Relaxed crystal structures

K2ReCl4F2 (I4/mmm), relaxed in r2SCAN:
{"group": "I4/mmm", "cell": {"a": 6.903, "c": 8.992}, "sites": [["K", "4d", 0, 0.5, 0.25], ["Re", "2a", 0, 0, 0], ["Cl", "8h", 0.2425, 0.2425, 0], ["F", "4e", 0, 0, 0.2166]]}

KIr2B2 (I4/mmm), relaxed in PBE:
{"group": "I4/mmm", "cell": {"a": 3.969, "c": 11.868}, "sites": [["K", "2a", 0, 0, 0], ["Ir", "4d", 0, 0.5, 0.25], ["B", "4e", 0, 0, 0.3061]]}

KPt2B (I4/mmm), relaxed in r2SCAN:
{"group": "I4/mmm", "cell": {"a": 5.707, "c": 10.843}, "sites": [["K", "4c", 0, 0.5, 0], ["Pt", "8f", 0.25, 0.25, 0.25], ["B", "4e", 0, 0, 0.261]]}

K2Pt4B (I4/mmm), relaxed in r2SCAN:
{"group": "I4/mmm", "cell": {"a": 5.428, "c": 10.984}, "sites": [["K", "4d", 0, 0.5, 0.25], ["Pt", "8h", 0.262, 0.262, 0], ["B", "2a", 0, 0, 0]]}

KAu2 (I4/mmm), relaxed in PBE:
{"group": "I4/mmm", "cell": {"a": 3.899, "c": 11.186}, "sites": [["K", "2a", 0, 0, 0], ["Au", "4d", 0, 0.5, 0.25]]}

KIr2B (P4/mmm), relaxed in r2SCAN:
{"group": "P4/mmm", "cell": {"a": 3.986, "c": 5.647}, "sites": [["K", "1d", 0.5, 0.5, 0.5], ["Ir", "2f", 0, 0.5, 0], ["B", "1a", 0, 0, 0]]}
